Relaxed structures: P-6m2 MoP(0001) on P63/mmc Tc(0001)

3 cells of MoP(0001) on 4 of Tc(0001), with [1-100] along [11-20]; the film is strained by −2.3% and −2.3% in the plane and +1.4% along its normal. The learned potential PET-MAD placed the film on the substrate, for up to three pairs of terminations. DFT then relaxed up to 6 Å on each side of the interface, with the rest of the substrate held and the rest of the film rigid, and the same atoms of each slab alone.

The interface (12 Mo, 12 P and 24 Tc atoms), relaxed in r2SCAN+rVV10:
48
Lattice="5.4666 0 0 -2.7333 4.7343 0 0 0 38.4" pbc="T T F"
Tc 0.005 1.581 7.027
Tc 2.739 1.581 7.027
Tc -1.362 3.948 7.027
Tc 1.372 3.948 7.027
Tc 1.372 0.795 9.125
Tc 4.106 0.795 9.125
Tc 0.006 3.162 9.125
Tc 2.739 3.162 9.125
Tc 0.001 1.576 11.333
Tc 2.734 1.576 11.333
Tc -1.366 3.943 11.333
Tc 1.368 3.943 11.333
Tc 4.106 0.79 13.441
Tc 1.38 0.79 13.478
Tc 0.002 3.16 13.49
Tc 2.733 3.167 13.485
Tc 2.709 1.544 15.691
Tc -0.004 1.61 15.691
Tc -1.355 3.941 15.713
Tc 1.415 3.928 15.69
Tc 2.841 2.997 17.844
Tc 0.087 3.306 17.842
Tc 1.189 0.789 17.859
Tc 4.11 0.781 17.889
Mo 2.381 0.8 20.069
Mo -0.454 2.269 20.073
Mo 2.227 4 20.068
P 1.385 2.358 21.637
P -1.351 3.934 21.6
P 4.117 0.78 21.712
Mo 2.287 0.774 23.296
Mo -0.438 2.363 23.297
Mo 2.301 3.931 23.296
P 4.117 0.779 24.904
P 1.385 2.358 24.908
P -1.349 3.935 24.906
Mo 2.294 0.777 26.515
Mo -0.439 2.355 26.515
Mo 2.294 3.933 26.515
P 4.116 0.777 28.139
P 1.383 2.355 28.139
P -1.351 3.933 28.139
Mo 2.293 0.773 29.737
Mo -0.441 2.351 29.737
Mo 2.293 3.929 29.737
P 4.114 0.773 31.369
P 1.381 2.351 31.369
P -1.353 3.929 31.369

The strained slab of P-6m2 MoP(0001) alone (12 Mo and 12 P atoms), relaxed in r2SCAN+rVV10:
24
Lattice="5.4666 0 0 -2.7333 4.7343 0 0 0 25.6" pbc="T T F"
Mo 2.315 0.806 7.202
Mo -0.419 2.384 7.202
Mo 2.314 3.963 7.202
P 4.135 0.804 8.629
P 1.402 2.382 8.629
P -1.331 3.96 8.629
Mo 2.315 0.807 10.326
Mo -0.418 2.385 10.326
Mo 2.315 3.963 10.326
P 4.138 0.809 11.928
P 1.405 2.387 11.928
P -1.328 3.965 11.928
Mo 2.314 0.806 13.553
Mo -0.419 2.384 13.553
Mo 2.314 3.962 13.553
P 4.136 0.806 15.177
P 1.403 2.384 15.177
P -1.331 3.962 15.177
Mo 2.313 0.802 16.774
Mo -0.421 2.38 16.774
Mo 2.313 3.958 16.774
P 4.134 0.802 18.407
P 1.401 2.38 18.407
P -1.333 3.958 18.407

The interface (12 Mo, 12 P and 24 Tc atoms), relaxed in r2SCAN+rVV10:
48
Lattice="5.4666 0 0 -2.7333 4.7343 0 0 0 38.4" pbc="T T F"
Tc 0.005 1.581 7.102
Tc 2.739 1.581 7.102
Tc -1.362 3.948 7.102
Tc 1.372 3.948 7.102
Tc 1.372 0.795 9.2
Tc 4.106 0.795 9.2
Tc 0.006 3.162 9.2
Tc 2.739 3.162 9.2
Tc 0.001 1.576 11.408
Tc 2.734 1.576 11.408
Tc -1.366 3.943 11.408
Tc 1.368 3.943 11.408
Tc 2.749 3.146 13.472
Tc 1.374 0.779 13.568
Tc 4.105 0.783 13.56
Tc 0.018 3.15 13.558
Tc -0.01 1.589 15.752
Tc 2.731 1.617 15.803
Tc -1.405 3.932 15.805
Tc 1.402 3.922 15.808
Tc 4.146 0.739 17.798
Tc 1.399 0.841 17.792
Tc -0.049 3.143 17.803
Tc 2.734 3.158 18.471
P 4.536 0.084 20.044
P 1.771 1.514 20.039
P -0.826 3.145 20.043
Mo 2.736 3.156 21.646
Mo 2.736 0.001 21.712
Mo 0.004 1.578 21.725
P 1.839 1.595 23.292
P -0.927 3.16 23.293
P 1.832 4.718 23.294
Mo 2.736 0.001 24.916
Mo 0.003 1.579 24.918
Mo 2.736 3.157 24.917
P 4.56 0.004 26.542
P 1.827 1.582 26.542
P -0.906 3.16 26.542
Mo 2.739 0.004 28.14
Mo 0.005 1.582 28.14
Mo 2.738 3.16 28.14
P 4.56 0.004 29.822
P 1.827 1.583 29.822
P -0.906 3.161 29.822
Mo 2.738 0.005 31.272
Mo 0.005 1.583 31.272
Mo 2.738 3.161 31.272

The strained slab of P-6m2 MoP(0001) alone (12 Mo and 12 P atoms), relaxed in r2SCAN+rVV10:
24
Lattice="5.4666 0 0 -2.7333 4.7343 0 0 0 25.6" pbc="T T F"
P 4.56 0.01 7.154
P 1.827 1.588 7.155
P -0.906 3.166 7.155
Mo 2.735 0.004 8.806
Mo 0.002 1.582 8.806
Mo 2.735 3.16 8.806
P 4.557 0.004 10.442
P 1.824 1.582 10.442
P -0.91 3.16 10.442
Mo 2.734 0.002 12.049
Mo 0.001 1.58 12.049
Mo 2.734 3.158 12.049
P 4.558 0.005 13.676
P 1.824 1.583 13.676
P -0.909 3.161 13.676
Mo 2.736 0.004 15.274
Mo 0.002 1.582 15.274
Mo 2.736 3.16 15.274
P 4.558 0.005 16.955
P 1.824 1.583 16.955
P -0.909 3.161 16.955
Mo 2.736 0.005 18.406
Mo 0.002 1.584 18.406
Mo 2.736 3.162 18.406
